Relaxed structures: P42/nmc HfO2(100) on F-43m GaSb(110)

3 cells of HfO2(100) on 2 of GaSb(110), with [011] along [001]; the film is strained by −1.0% and −3.2% in the plane and +1.4% along its normal. The learned potential PET-MAD placed the film on the substrate, for up to three pairs of terminations. DFT then relaxed up to 6 Å on each side of the interface, with the rest of the substrate held and the rest of the film rigid, and the same atoms of each slab alone.

The interface (22 Ga, 33 Hf, 66 O and 22 Sb atoms), relaxed in r2SCAN+rVV10:
143
Lattice="0 6.1097 0 -8.6404 0 0 0 0 57.6" pbc="T T F"
Sb -6.486 1.736 7.265
Sb -2.166 1.736 7.265
Ga -4.328 0.458 8.045
Ga -0.007 0.458 8.045
Ga -6.476 3.026 9.603
Ga -2.155 3.026 9.603
Sb -8.637 4.568 9.73
Sb -4.317 4.568 9.73
Sb -6.477 1.552 11.838
Sb -2.157 1.552 11.838
Ga -8.637 0.015 11.873
Ga -4.317 0.015 11.873
Ga -6.48 3.055 14.019
Ga -2.16 3.055 14.019
Sb -4.32 4.582 14.019
Sb 0 4.582 14.019
Ga -4.32 0 16.179
Ga 0 0 16.179
Sb -6.48 1.527 16.179
Sb -2.16 1.527 16.179
Ga -6.48 3.055 18.339
Ga -2.16 3.055 18.339
Sb -4.32 4.582 18.339
Sb 0 4.582 18.339
Ga -4.32 0 20.5
Ga 0 0 20.5
Sb -6.48 1.527 20.5
Sb -2.16 1.527 20.5
Ga -6.48 3.055 22.66
Ga -2.16 3.055 22.66
Sb -4.32 4.582 22.66
Sb 0 4.582 22.66
Ga -8.623 0.026 24.793
Ga -4.344 0.024 24.776
Sb -2.162 1.53 24.833
Sb -6.483 1.574 24.886
Sb -4.309 4.617 26.912
Sb -0.016 4.565 26.94
Ga -2.194 3.059 27.005
Ga -6.468 3.09 27.118
Ga -0.015 0.407 28.658
Ga -4.282 0.127 28.966
Sb -2.155 1.743 29.285
Sb -6.43 1.601 29.403
O -4.377 5.001 30.298
O -0.859 0.615 32.012
Hf -4.404 4.429 32.083
O -2.298 4.508 32.099
Hf -7.502 0.73 32.246
O -3.798 2.438 32.169
O -8.099 2.754 32.24
O -6.437 5.087 32.239
Hf -1.593 2.578 32.289
Hf -1.682 5.629 33.662
O -3.918 5.776 33.679
O -6.438 1.443 33.798
Hf -7.313 3.876 33.803
O -2.207 1.548 34.011
O -5.244 3.622 34.02
O -0.923 3.663 33.985
O -8.224 5.763 33.964
Hf -4.325 1.774 34.058
O -7.781 2.936 35.647
Hf -7.259 0.764 35.734
O -3.523 2.926 35.696
Hf -4.394 4.851 35.707
O -6.455 5.004 35.718
O -2.206 5.107 35.655
O -4.948 0.862 35.791
Hf -1.434 2.746 35.772
O -0.604 0.955 35.944
O -6.647 1.607 37.537
O -2.319 1.62 37.536
Hf -4.375 1.768 37.537
O -0.887 3.643 37.537
O -5.199 3.656 37.536
Hf -7.255 3.804 37.537
O -8.079 5.693 37.536
O -3.767 5.68 37.537
Hf -1.495 5.841 37.537
Hf -7.247 0.758 39.343
O -4.97 0.915 39.343
O -0.661 0.905 39.343
Hf -1.486 2.795 39.343
O -3.541 2.942 39.343
O -7.85 2.952 39.343
Hf -4.366 4.831 39.343
O -6.421 4.978 39.343
O -2.09 4.988 39.343
O -6.647 1.607 41.149
O -2.319 1.62 41.149
Hf -4.375 1.768 41.15
O -0.887 3.643 41.149
O -5.199 3.656 41.149
Hf -7.255 3.804 41.15
O -8.079 5.693 41.149
O -3.767 5.68 41.149
Hf -1.495 5.841 41.15
Hf -7.247 0.758 42.956
O -4.97 0.915 42.956
O -0.661 0.905 42.955
Hf -1.486 2.795 42.956
O -3.541 2.942 42.955
O -7.85 2.952 42.956
Hf -4.366 4.831 42.956
O -6.421 4.978 42.955
O -2.09 4.988 42.956
O -6.647 1.607 44.762
O -2.319 1.62 44.762
Hf -4.375 1.768 44.762
O -0.887 3.643 44.762
O -5.199 3.656 44.762
Hf -7.255 3.804 44.762
O -8.079 5.693 44.762
O -3.767 5.68 44.762
Hf -1.495 5.841 44.762
Hf -7.272 0.728 46.474
O -0.642 0.937 46.489
Hf -1.512 2.764 46.474
O -3.523 2.974 46.489
Hf -4.392 4.801 46.474
O -6.403 5.01 46.489
O -4.953 0.946 46.617
O -7.833 2.982 46.617
O -2.073 5.019 46.617
O -6.771 1.43 48.404
O -2.458 1.421 48.43
O -5.338 3.457 48.43
O -1.011 3.467 48.404
O -8.218 5.494 48.43
O -3.891 5.503 48.404
Hf -4.571 1.487 48.655
Hf -7.451 3.523 48.655
Hf -1.691 5.56 48.655
Hf -7.475 0.437 49.999
Hf -1.715 2.474 49.999
Hf -4.595 4.51 49.999
O -5.301 0.455 50.253
O -0.929 0.526 50.324
O -8.181 2.491 50.253
O -3.809 2.563 50.324
O -2.42 4.528 50.253
O -6.689 4.599 50.324

The strained slab of P42/nmc HfO2(100) alone (33 Hf and 66 O atoms), relaxed in r2SCAN+rVV10:
99
Lattice="0 6.1097 0 -8.6404 0 0 0 0 32" pbc="T T F"
O -0.924 0.556 6.844
O -3.804 2.593 6.844
O -6.684 4.629 6.845
O -5.294 0.486 6.901
O -8.174 2.523 6.902
O -2.413 4.559 6.901
Hf -7.467 0.468 7.158
Hf -1.706 2.505 7.158
Hf -4.587 4.541 7.158
Hf -4.562 1.52 8.502
Hf -7.443 3.557 8.503
Hf -1.683 5.593 8.502
O -6.761 1.466 8.745
O -2.447 1.458 8.732
O -5.327 3.494 8.732
O -1.001 3.503 8.745
O -8.207 5.531 8.732
O -3.881 5.539 8.744
O -4.954 0.966 10.535
O -7.834 3.003 10.536
O -2.074 5.04 10.535
Hf -7.269 0.75 10.667
O -0.641 0.958 10.656
Hf -1.508 2.787 10.667
O -3.521 2.994 10.656
Hf -4.388 4.824 10.667
O -6.402 5.031 10.655
O -6.645 1.63 12.387
O -2.317 1.643 12.387
Hf -4.373 1.791 12.388
O -5.197 3.68 12.387
O -0.885 3.666 12.387
Hf -7.253 3.827 12.388
O -8.077 5.716 12.387
O -3.765 5.703 12.387
Hf -1.493 5.864 12.388
Hf -7.245 0.781 14.194
O -4.968 0.938 14.194
O -0.659 0.928 14.193
Hf -1.484 2.818 14.194
O -7.848 2.975 14.194
O -3.539 2.965 14.193
Hf -4.364 4.854 14.194
O -6.419 5.001 14.193
O -2.088 5.011 14.194
O -6.645 1.63 16
O -2.317 1.643 16
Hf -4.373 1.791 16
O -5.197 3.68 16
O -0.885 3.666 16
Hf -7.253 3.827 16
O -8.077 5.716 16
O -3.765 5.703 16
Hf -1.493 5.864 16
Hf -7.245 0.781 17.807
O -4.968 0.938 17.807
O -0.659 0.928 17.806
Hf -1.484 2.818 17.807
O -7.848 2.975 17.807
O -3.539 2.965 17.806
Hf -4.364 4.854 17.807
O -6.419 5.001 17.806
O -2.088 5.011 17.807
O -6.645 1.63 19.613
O -2.317 1.643 19.613
Hf -4.373 1.791 19.613
O -5.197 3.68 19.613
O -0.885 3.666 19.613
Hf -7.253 3.827 19.613
O -8.077 5.716 19.613
O -3.765 5.703 19.613
Hf -1.493 5.864 19.613
Hf -7.27 0.751 21.325
O -0.64 0.96 21.34
Hf -1.51 2.788 21.325
O -3.521 2.997 21.34
Hf -4.39 4.824 21.325
O -6.401 5.034 21.34
O -4.951 0.969 21.468
O -7.831 3.005 21.468
O -2.071 5.042 21.468
O -2.456 1.444 23.281
O -6.769 1.453 23.255
O -5.336 3.48 23.281
O -1.009 3.49 23.255
O -8.216 5.517 23.281
O -3.889 5.526 23.255
Hf -4.569 1.51 23.506
Hf -7.449 3.547 23.506
Hf -1.689 5.583 23.506
Hf -7.473 0.46 24.85
Hf -1.713 2.497 24.85
Hf -4.593 4.533 24.85
O -5.299 0.478 25.104
O -8.179 2.514 25.104
O -2.418 4.551 25.104
O -0.927 0.549 25.175
O -3.807 2.586 25.175
O -6.687 4.622 25.175
